Relaxed structures from a DFT study of these cases:
- a Si vacancy with added H near the interface of HfO2/SiO2 on Si0.75Ge0.25(001) strained to Si
- a Si vacancy near the interface of HfO2/SiO2 on Si0.75Ge0.25(001) strained to Si

They can include metastable forms and reference structures, such as a clean host or a free molecule. Learned potentials proposed many of the starting structures, and made any amorphous part.

A periodic cell (Ge22H5Hf33O130Si99, charge -4, net moment 1 μB), relaxed in HSE06:
289
Lattice="10.8885 0 0 0 10.8885 0 1.0626 -0.3853 38.1647" pbc="T T T"
O 2.79 2.794 0.16
O 8.252 8.16 0.179
Si 9.424 9.286 0.233
Si 3.999 3.884 0.276
Si 1.945 7.086 0.312
Si 4.012 9.422 0.329
Si 1.55 1.77 0.399
Si 7.141 7.009 0.43
Si 7.442 1.813 0.534
Si 9.075 3.581 0.547
Si 0.187 8.154 1.529
Ge 2.774 0.08 1.603
Si 8.462 0.065 1.674
Si 5.619 2.793 1.652
Si 3.009 5.536 1.669
Ge 5.529 8.205 1.671
Ge 10.893 2.774 1.82
Ge 8.233 5.413 1.771
Si 4.237 1.406 2.985
Ge 1.497 4.243 3.035
Si 9.745 6.815 2.993
Si 1.452 9.539 3.008
Ge 6.96 9.637 3.011
Si 4.271 6.827 3.147
Si 9.702 1.308 3.22
Si 6.847 4.112 3.173
Si 5.555 0.075 4.407
Ge 2.86 2.759 4.398
Si 2.848 8.224 4.399
Ge 8.339 8.177 4.389
Si 0.195 -0.03 4.512
Si 8.274 2.732 4.459
Si 0.13 5.531 4.466
Si 5.58 5.491 4.551
Si 1.51 1.392 5.848
Si 6.914 1.389 5.797
Si 4.192 4.122 5.821
Si 9.655 4.119 5.803
Si 1.497 6.88 5.776
Si 9.672 9.544 5.817
Si 4.216 9.589 5.785
Si 6.971 6.846 5.862
Ge 8.294 0.027 7.191
Si 2.907 0.074 7.2
Ge 5.549 2.741 7.185
Si 10.98 2.739 7.189
Ge 2.828 5.502 7.179
Si 8.333 5.479 7.211
Si 5.593 8.25 7.171
Ge 11.004 8.168 7.2
Si 1.434 4.12 8.536
Si 4.241 6.883 8.52
Si 4.254 1.373 8.632
Si 9.609 1.426 8.616
Ge 6.947 4.113 8.603
Si 9.652 6.818 8.623
Ge 1.494 9.603 8.567
Si 6.931 9.565 8.609
Si 10.959 0.04 9.933
Si 2.849 2.814 9.855
Si 5.574 5.559 9.89
Si 5.675 0.075 10.023
Si 10.992 5.436 9.966
Ge 2.882 8.193 9.968
Si 8.295 8.202 9.97
Ge 8.127 2.621 10.133
Si 1.522 1.399 11.134
Si 4.151 4.26 11.203
Si 9.581 4.105 11.294
Si 1.45 6.832 11.318
Si 6.949 6.816 11.314
Si 4.322 9.562 11.278
Si 9.599 9.601 11.375
Si 6.624 1.411 11.78
H 5.043 3.401 12.03
Ge 2.993 0.167 12.517
Ge 11.007 2.676 12.511
Si 2.913 5.601 12.676
Ge 5.662 8.205 12.748
Si 11.002 8.205 12.672
Ge 8.207 5.391 12.768
Si 8.255 0.026 12.853
Si 4.631 1.407 13.826
Ge 1.582 4.044 13.826
Si 1.655 9.571 13.776
Si 9.77 1.349 14.077
Si 6.84 3.874 14.1
Si 9.7 6.811 14.051
Si 4.283 6.849 14.178
Ge 7.039 9.498 14.388
Si 2.838 2.47 15.049
Si 0.633 0.193 15.191
Si 10.939 5.192 15.188
Si 3.28 8.739 15.242
Si 8.685 3.032 15.296
Si 5.01 10.445 15.286
Si 5.939 5.634 15.412
O 1.779 1.311 15.538
Si 8.253 7.792 15.644
O 9.858 4.1 15.801
O 7.049 6.74 15.903
H 0.813 5.843 16.276
O 3.116 3.307 16.433
O 8.2 2.206 16.639
O 11.261 10.296 16.623
H 5.191 -0.025 16.709
O 2.488 8.615 16.713
O 5.215 5.296 16.848
O 8.893 8.033 17.153
Si 1.314 9.351 17.559
Si 2.629 3.36 17.969
Si 7.932 2.666 18.154
O 6.507 3.435 18.163
O 1.123 3.985 18.157
O 10.1 5.907 18.188
Si 5.365 4.573 18.263
O 11.258 8.255 18.275
Si 9.841 7.493 18.358
O 2.655 1.854 18.519
O 9.284 3.46 18.612
O 3.856 4.137 18.716
O 2.004 10.22 18.731
Si 10.564 4.464 18.777
O 7.658 1.407 19.105
O 5.958 5.519 19.441
Si 2.095 0.736 19.511
O 9.166 7.768 19.832
O 0.603 1.239 19.945
O 6.788 10.005 20.086
Si 7.647 0.462 20.402
O 10.773 4.638 20.359
O 9.234 0.156 20.673
O 3.023 0.591 20.81
Si 6.402 5.118 20.952
Si 10.517 0.969 21.185
O 7.841 4.439 21.197
Si 9.254 7.94 21.447
Hf 6.031 8.721 21.375
O 4.164 8.122 21.48
O 5.277 4.102 21.563
O 3.219 5.718 21.736
O 6.413 6.567 21.682
O 7.124 1.136 21.763
O 10.111 2.33 22.036
Hf 9.724 4.392 21.956
O 10.333 8.923 21.996
O 2.823 3.139 22.214
O 9.37 6.486 22.212
O 1.658 7.78 22.214
O 7.873 8.447 22.198
Si 3.865 4.351 22.277
Si 3.129 7.223 22.325
O 11.333 0.268 22.402
Hf 3.079 1.041 22.717
O 5.511 10.076 22.724
O 11.278 4.732 23.27
Hf 0.851 9.221 23.32
O 2.788 9.998 23.437
Hf 7.6 6.593 23.503
O 4.789 1.719 23.617
Hf 6.603 0.774 23.653
O 1.67 1.806 23.894
O 3.851 4.555 23.936
O 6.47 4.952 23.965
O 3.537 7.256 23.961
Hf 10.504 1.527 24.093
O 8.866 4.808 24.086
O 8.461 1.929 24.151
Hf 1.875 3.814 24.309
O 5.966 7.574 24.259
Hf 4.549 9.222 24.422
Hf 10.454 5.994 24.83
O 11.544 7.813 24.813
O 8.827 7.384 24.901
O 10.786 10.615 24.871
O 6.422 10.089 25.019
Hf 5.05 5.881 25.119
Hf 7.486 3.56 25.171
O 11.031 3 25.406
O 3.991 0.139 25.47
O 6.512 1.704 25.547
O 1.421 5.456 25.521
Hf 4.505 2.162 25.851
O 2.7 3.025 26.028
O 5.557 3.977 26.091
Hf 2.128 7.25 26.248
O 3.66 8.601 26.159
O 6.778 6.196 26.438
O 3.737 5.962 26.632
O 9.931 5.927 26.735
O 8.771 9.688 26.668
Hf 8.454 7.554 26.934
Hf 10.642 10.398 26.947
Hf 6.804 10.468 26.957
O 1.626 0.725 27.147
O 7.975 3.694 27.067
O 1.361 9.071 27.137
O 10.018 1.409 27.217
Hf 3.267 10.327 27.23
Hf 1.004 2.621 27.321
O 4.55 1.287 27.638
O 6.924 8.591 27.794
Hf 6.558 4.972 28.056
O 10.081 7.833 28.213
O 7.231 1.092 28.272
O 1.915 6.809 28.255
O 10.397 3.828 28.38
Hf 8.859 2.423 28.497
O 2.251 3.752 28.501
O 4.932 3.869 28.743
Hf 3.465 5.432 28.671
O 8.142 6.057 28.719
Hf 10.067 5.786 28.888
O 5.199 6.541 28.918
O 10.652 10.279 29.04
Hf 0.877 8.474 29.193
O 2.85 9.632 29.21
Hf 5.568 1.89 29.345
Hf 5.618 8.561 29.332
O 0.903 1.846 29.605
O 7.289 3.393 29.558
O 5.416 -0.19 29.991
O 3.703 1.59 30.167
O 11.101 6.884 30.334
O 9.217 1.805 30.414
Hf 2.317 2.997 30.389
O 7.223 8.389 30.441
O 2.873 5.129 30.552
Hf 10.856 0.454 30.752
Hf 3.63 10.457 30.817
O 9.532 4.591 30.968
O 4.463 8.585 31.142
O 11.714 9.344 31.099
O 5.827 2.549 31.454
Hf 7.894 3.221 31.525
O 1.898 0.825 31.846
O 1.05 3.719 31.882
Si 7.616 8.469 31.979
Si 10.554 4.489 32.194
O 9.087 7.896 32.234
O 3.471 3.424 32.278
O 7.082 4.921 32.258
Hf 11.065 7.852 32.296
O 2.368 7.237 32.429
O 9.851 0.107 32.481
O 7.415 9.982 32.514
Hf 2.482 5.221 32.616
Si 4.792 2.63 32.697
O 7.805 1.732 32.83
O 11.177 5.822 32.847
O 6.492 7.598 32.87
O 3.192 9.857 32.979
Si 8.378 0.26 33.102
O 4.199 1.154 33.09
O 4.724 5.959 33.105
Hf 4.057 7.968 33.076
Si 2.696 0.484 33.227
Si 6.372 5.964 33.222
O 9.783 3.573 33.32
O 5.386 3.324 34.058
O 11.107 8.719 34.105
O 1.875 0.803 34.544
O 2.421 5.221 34.593
O 8.224 0.081 34.736
O 7.159 5.874 34.662
Si 9.956 3.44 34.959
O 3.427 7.627 34.993
O 11.48 2.908 35.337
O 9.234 7.458 35.448
O 8.774 2.501 35.501
O 9.576 4.908 35.509
Si 10.727 8.139 35.54
O 3.452 2.54 35.568
Si 5.074 2.803 35.572
Si 8.436 6.069 35.644
Si 2.443 6.482 35.593
Si 7.772 1.243 35.749
O 6.163 1.581 35.716
Si 1.92 1.973 35.663
O 11.822 7.013 35.903
O 5.4 3.786 36.839
O 10.764 9.206 36.806
O 1.825 1.263 37.117
O 2.821 5.898 37.079
O 7.794 6.019 37.139
O 8.068 0.768 37.26
H 5.724 9.614 37.289
H 10.641 3.634 37.4
O 3.95 7.954 38.024

A periodic cell (Ge22H5Hf33O130Si99, charge -3, net moment 2 μB), relaxed in HSE06:
289
Lattice="10.8885 0 0 0 10.8885 0 1.0626 -0.3853 38.1647" pbc="T T T"
O 2.806 2.771 0.111
O 8.273 8.142 0.153
Si 9.443 9.269 0.23
Si 4.013 3.862 0.259
Si 1.964 7.068 0.317
Si 4.028 9.399 0.32
Si 1.568 1.747 0.367
Si 7.168 6.989 0.431
Si 7.458 1.798 0.529
Si 9.091 3.564 0.533
Si 0.204 8.137 1.528
Ge 2.789 0.061 1.588
Si 5.631 2.774 1.641
Si 8.474 0.046 1.666
Si 3.026 5.511 1.662
Ge 5.546 8.183 1.662
Ge 10.914 2.751 1.795
Ge 8.256 5.393 1.769
Si 4.249 1.388 2.977
Ge 1.511 4.218 3.025
Si 9.763 6.797 2.992
Si 1.468 9.525 3.002
Ge 6.974 9.617 3.006
Si 4.287 6.807 3.14
Si 9.72 1.292 3.206
Si 6.861 4.093 3.165
Si 5.568 0.057 4.4
Ge 2.874 2.739 4.394
Si 8.29 2.713 4.45
Si 2.863 8.206 4.393
Ge 8.353 8.159 4.386
Si 0.207 -0.046 4.506
Si 0.147 5.51 4.461
Si 5.595 5.472 4.546
Si 1.522 1.375 5.845
Si 6.928 1.372 5.791
Si 4.204 4.106 5.817
Si 9.668 4.102 5.799
Si 1.511 6.862 5.772
Si 9.685 9.528 5.813
Si 4.229 9.572 5.781
Si 6.983 6.828 5.858
Ge 8.304 0.009 7.188
Si 2.918 0.056 7.197
Ge 5.562 2.724 7.18
Si 10.993 2.724 7.188
Ge 2.839 5.484 7.179
Si 8.346 5.463 7.208
Si 5.605 8.231 7.167
Ge 11.016 8.151 7.197
Si 1.444 4.104 8.541
Si 4.25 6.869 8.518
Si 4.262 1.361 8.628
Si 9.621 1.408 8.613
Ge 6.957 4.1 8.601
Si 9.662 6.803 8.623
Si 6.94 9.546 8.606
Ge 1.504 9.588 8.566
Si 10.972 0.026 9.935
Si 2.86 2.799 9.862
Si 5.581 5.544 9.889
Si 5.678 0.056 10.015
Si 11 5.423 9.971
Ge 2.891 8.178 9.969
Si 8.305 8.188 9.973
Ge 8.145 2.61 10.127
Si 1.532 1.384 11.145
Si 4.163 4.247 11.209
Si 9.592 4.09 11.303
Si 1.461 6.817 11.322
Si 6.952 6.803 11.314
Si 4.321 9.556 11.282
Si 9.614 9.585 11.377
Si 6.65 1.389 11.752
H 5.059 3.388 12.032
Ge 2.998 0.155 12.54
Ge 11.02 2.665 12.526
Si 2.922 5.587 12.684
Ge 5.662 8.198 12.742
Si 11.014 8.19 12.679
Si 8.27 0.016 12.85
Ge 8.202 5.372 12.768
Si 4.639 1.408 13.84
Ge 1.595 4.034 13.848
Si 1.65 9.562 13.806
Si 9.699 6.793 14.042
Si 9.77 1.344 14.089
Si 6.829 3.871 14.12
Si 4.278 6.859 14.181
Ge 7.038 9.494 14.376
Si 2.846 2.452 15.071
Si 0.627 0.188 15.219
Si 10.939 5.186 15.191
Si 8.686 3.035 15.302
Si 3.28 8.744 15.274
Si 5.019 10.444 15.295
Si 5.931 5.651 15.411
O 1.776 1.303 15.562
Si 8.251 7.787 15.62
O 9.863 4.095 15.824
O 7.049 6.742 15.923
H 0.812 5.845 16.277
O 3.132 3.255 16.479
H 5.218 -0.034 16.721
O 8.204 2.212 16.656
O 11.272 10.317 16.674
O 5.169 5.339 16.842
O 2.502 8.638 16.764
O 8.913 8.045 17.123
Si 1.32 9.368 17.606
Si 2.632 3.345 18.002
O 6.513 3.511 18.142
Si 7.912 2.7 18.15
O 1.117 3.961 18.172
Si 5.339 4.613 18.248
O 10.104 5.912 18.179
Si 9.835 7.499 18.334
O 11.25 8.273 18.319
O 2.676 1.866 18.633
O 9.271 3.464 18.65
O 3.847 4.16 18.735
Si 10.561 4.468 18.766
O 2.005 10.223 18.806
O 7.56 1.462 19.113
O 5.921 5.562 19.439
Si 2.09 0.737 19.593
O 9.095 7.749 19.795
O 0.593 1.241 20.005
O 6.714 10.049 20.124
Si 7.59 0.513 20.397
O 10.778 4.674 20.353
O 9.177 0.199 20.626
O 2.976 0.589 20.934
Si 6.389 5.163 20.934
Si 10.444 0.999 21.19
O 7.834 4.51 21.211
Si 9.227 7.961 21.392
Hf 6.021 8.768 21.433
O 5.291 4.137 21.584
O 6.391 6.623 21.659
O 7.12 1.181 21.783
O 3.257 5.745 21.823
Hf 9.73 4.434 21.934
O 10.354 8.927 21.859
O 10.064 2.376 22.035
O 4.173 8.206 21.982
O 9.339 6.534 22.215
O 7.865 8.512 22.189
O 2.846 3.147 22.278
Si 3.897 4.352 22.332
O 1.592 7.714 22.309
O 11.147 0.273 22.461
Si 3.05 7.182 22.516
O 5.455 10.218 22.716
Hf 3.14 1.037 22.832
O 11.272 4.775 23.28
Hf 0.752 9.238 23.307
O 2.663 9.979 23.435
Hf 7.587 6.6 23.476
Hf 6.602 0.819 23.667
O 4.867 1.869 23.66
O 1.635 1.809 23.874
O 3.861 4.554 23.993
O 6.469 4.977 23.988
Hf 10.471 1.535 24.087
O 8.858 4.842 24.094
O 8.44 1.965 24.162
O 3.384 7.187 24.177
O 5.899 7.58 24.202
Hf 1.849 3.825 24.31
Hf 4.485 9.194 24.307
O 11.48 7.833 24.826
Hf 10.432 6.024 24.853
O 8.753 7.42 24.912
O 10.703 10.615 24.884
O 6.313 10.114 25.01
Hf 7.505 3.583 25.171
Hf 5.048 5.901 25.151
O 3.835 0.256 25.312
O 11.023 3.031 25.401
O 6.542 1.687 25.622
O 1.391 5.475 25.559
Hf 4.513 2.207 25.816
O 2.698 3.03 26.035
O 5.585 3.999 26.113
Hf 2.151 7.294 26.186
O 3.695 8.696 26.158
O 6.724 6.256 26.47
O 3.751 5.991 26.668
O 9.847 5.974 26.74
O 8.651 9.755 26.675
Hf 8.354 7.607 26.928
Hf 10.556 10.405 26.943
Hf 6.728 10.6 26.921
O 1.551 0.752 27.075
O 7.995 3.736 27.065
O 1.327 9.107 27.066
Hf 3.15 10.417 27.121
O 9.988 1.437 27.211
Hf 0.977 2.665 27.309
O 4.642 1.163 27.556
O 6.728 8.703 27.764
Hf 6.543 4.953 28.051
O 1.929 6.859 28.232
O 10.03 7.911 28.164
O 7.253 1.142 28.308
O 10.404 3.881 28.362
Hf 8.877 2.465 28.514
O 2.262 3.758 28.49
O 4.922 3.804 28.708
Hf 3.419 5.447 28.663
O 8.085 6.136 28.705
Hf 10.013 5.836 28.866
O 5.222 6.458 28.988
O 10.636 10.31 29.033
Hf 0.857 8.501 29.148
O 2.788 9.691 29.108
Hf 5.59 1.925 29.317
Hf 5.77 8.387 29.497
O 0.923 1.855 29.559
O 7.306 3.448 29.558
O 5.422 10.532 29.79
O 3.75 1.535 30.108
O 11.068 6.924 30.285
O 9.252 1.84 30.417
Hf 2.353 2.968 30.374
O 2.875 5.112 30.545
O 7.345 8.213 30.546
Hf 10.886 0.468 30.742
Hf 3.647 10.395 30.714
O 9.548 4.612 30.937
O 4.461 8.526 31.096
O 0.866 9.347 31.068
O 5.856 2.519 31.417
Hf 7.923 3.231 31.537
O 1.947 0.829 31.781
O 1.069 3.677 31.853
Si 7.694 8.408 32.1
O 3.507 3.396 32.241
Si 10.583 4.475 32.152
O 7.085 4.923 32.25
Hf 11.14 7.851 32.3
O 2.397 7.217 32.42
O 9.153 7.845 32.361
O 9.878 0.101 32.456
O 7.461 9.954 32.491
Hf 2.51 5.189 32.617
Si 4.831 2.607 32.677
O 7.816 1.71 32.799
O 11.235 5.801 32.79
O 6.508 7.589 32.942
O 3.221 9.841 32.899
O 4.249 1.126 33.05
Si 8.408 0.251 33.092
O 4.736 5.947 33.102
Hf 4.062 7.952 33.112
Si 2.742 0.473 33.168
O 9.786 3.573 33.272
Si 6.382 5.935 33.254
O 5.418 3.311 34.029
O 11.165 8.704 34.102
O 1.914 0.785 34.481
O 2.442 5.204 34.584
O 8.249 0.066 34.716
O 7.181 5.828 34.673
Si 9.979 3.423 34.923
O 3.425 7.608 34.983
O 11.504 2.877 35.272
O 8.79 2.487 35.449
O 9.254 7.443 35.42
O 3.476 2.521 35.511
O 9.617 4.894 35.468
Si 10.746 8.125 35.536
Si 1.947 1.944 35.62
Si 5.098 2.786 35.553
Si 8.472 6.046 35.644
Si 2.446 6.452 35.604
Si 7.795 1.231 35.734
O 6.185 1.562 35.676
O 11.826 6.979 35.886
O 5.42 3.767 36.814
O 10.788 9.187 36.794
O 1.851 1.238 37.069
O 2.835 5.876 37.077
O 7.838 5.987 37.133
O 8.094 0.766 37.239
H 5.739 9.589 37.276
H 10.638 3.603 37.372
O 3.97 7.928 38.004
